Relaxed surfaces of NbLiCs6S12Ga4 (C2)

Miller indices refer to the conventional cell with roughly a = 22.6 Å, b = 12.4 Å, c = 5.9 Å, beta = 112.7°. A slab's termination, or an adsorbate's site, needn't be the most stable one. Unless it was free, the lattice is the bulk crystal's, which may come from another functional.

A (010) slab (12 Cs, 8 Ga, 2 Li, 2 Nb and 24 S atoms), relaxed in r2SCAN with the first 18 atoms held:
48
Lattice="5.9373 0 0 -2.7808 20.8525 0 0 0 26.1809" pbc="T T F"
S -0.008 2.239 11.225
S 3.022 4.713 11.199
S 0.135 16.139 11.199
S 3.165 18.614 11.225
S 2.885 9.094 11.279
S 0.272 11.759 11.279
Cs 2.969 0 11.806
Cs 0.007 6.894 11.792
Cs 3.15 13.958 11.792
Cs 4.443 3.519 14.375
Cs 1.578 10.426 14.412
Cs -1.286 17.333 14.375
S 1.413 1.284 14.913
S 1.522 5.728 14.943
S 1.635 15.124 14.943
S 1.744 19.569 14.913
S 4.554 8.212 14.961
S -1.398 12.64 14.961
Cs 3.077 6.892 8.309
Cs 0.08 13.96 8.309
Cs 0 0 8.353
S 0.191 9.117 8.727
S 2.966 11.735 8.727
S 2.972 2.196 8.788
S 0.045 4.705 8.761
S 3.112 16.148 8.761
S 0.184 18.656 8.788
Ga 4.477 3.461 9.949
Ga -1.32 17.391 9.949
Ga 1.507 3.463 10.009
Nb 1.578 10.426 9.968
Ga 1.649 17.39 10.009
Li -1.39 10.426 10.056
Nb 0 0 16.17
Ga 0.071 6.963 16.212
Ga 3.038 6.965 16.153
Ga 0.118 13.888 16.153
Ga 3.086 13.89 16.212
Li 2.969 0 16.268
S 4.623 1.356 17.442
S 4.504 5.705 17.381
S 1.574 8.205 17.4
S 1.583 12.648 17.4
S -1.348 15.147 17.381
S -1.466 19.497 17.442
Cs 1.575 3.548 17.842
Cs -1.39 10.426 17.837
Cs 1.582 17.304 17.842

A (100) slab (6 Cs, 4 Ga, 1 Li, 1 Nb and 12 S atoms), relaxed in r2SCAN:
24
Lattice="5.9373 0 0 0 12.3703 0 0 0 25.807" pbc="T T F"
S 1.345 1.287 8.341
S 4.314 11.08 8.415
Ga 2.814 0.004 9.509
Ga 5.78 0.063 9.507
Cs 0.172 8.373 9.538
Cs 2.93 4.087 9.554
S 4.283 1.259 10.785
S 1.316 11.246 10.845
S 3.071 7.502 11.537
S 5.787 4.989 11.615
Cs 1.39 1.773 12.903
Nb 4.359 6.214 12.903
Li 1.39 6.354 12.903
Cs 4.359 10.73 12.903
S 2.931 4.989 14.192
S 5.648 7.502 14.27
S 4.435 1.259 15.022
S 1.465 11.246 14.962
Ga 5.904 0.004 16.298
Ga 2.938 0.063 16.3
Cs 5.788 4.087 16.253
Cs 2.608 8.373 16.269
S 4.404 11.08 17.392
S 1.436 1.287 17.466

A (310) slab (12 Cs, 8 Ga, 2 Li, 2 Nb and 24 S atoms), relaxed in r2SCAN with the first 18 atoms held:
48
Lattice="5.9373 0 0 1.5783 21.284 0 0 0 26.823" pbc="T T F"
S 5.881 12.835 10.849
S 1.383 5.737 10.892
S 4.525 19.874 10.888
S 4.351 7.884 12.07
S 2.915 14.956 12.058
S 5.666 0.79 12.18
Cs 2.864 11.258 12.496
Cs 4.359 4.174 12.553
Cs 1.495 18.31 12.573
Cs 5.93 14.404 14.25
Cs 2.788 0.159 14.349
Cs 1.39 7.294 14.306
S 5.772 10.632 14.709
S 1.398 3.568 14.752
S 4.415 17.722 14.777
S 3.052 12.88 15.916
S 4.368 5.691 15.973
S 7.381 19.859 15.96
Cs 6.077 3.594 8.435
Cs 4.456 10.611 8.535
Cs 3.014 17.749 8.557
S 4.411 6.92 8.715
S 2.973 14.047 8.693
S 7.354 21.081 8.659
S 3.086 2.123 9.862
S 1.444 9.088 9.928
S 5.945 16.204 9.95
Ga 1.46 14.474 10.336
Nb 4.364 0.299 10.363
Li 1.399 0.408 10.419
Ga 2.899 7.367 10.356
Ga 5.865 7.432 10.4
Ga 4.429 14.537 10.38
Ga 5.819 3.982 16.429
Nb 4.355 11.085 16.446
Ga 2.855 4.046 16.473
Li 1.39 11.193 16.532
Ga 2.901 18.166 16.45
Ga 5.869 18.228 16.49
S 4.305 2.315 16.871
S 2.957 9.339 16.906
S 1.388 16.505 16.912
S 1.341 4.456 18.122
S 4.358 18.687 18.128
S 5.652 11.593 18.238
Cs 1.276 0.796 18.301
Cs 4.327 15.017 18.34
Cs 5.885 7.826 18.359

A (110) slab (6 Cs, 4 Ga, 1 Li, 1 Nb and 12 S atoms), relaxed in r2SCAN with the first 10 atoms held:
24
Lattice="5.9373 0 0 1.5783 12.1228 0 0 0 26.8534" pbc="T T F"
S 2.915 6.05 11.55
S 5.772 0.98 11.684
S 4.525 10.895 12.994
Cs 5.93 4.477 13.171
Nb 4.359 0.511 13.409
Li 1.39 0.574 13.515
Cs 1.495 8.697 13.672
S 3.052 2.324 13.853
S 5.666 0.031 15.212
S 4.415 7.087 15.286
S 2.958 6.872 8.19
S 5.898 4.734 9.529
Ga 1.45 6.45 9.813
Cs 2.978 9.996 9.848
Ga 4.43 6.461 9.855
Cs 2.934 2.872 10.099
S 5.926 8.139 10.346
S 1.409 5.008 16.525
Cs 4.386 10.278 16.74
Ga 2.906 6.692 16.991
Ga 5.882 6.706 17.026
Cs 4.368 3.162 17.064
S 1.434 8.422 17.293
S 4.378 6.316 18.661
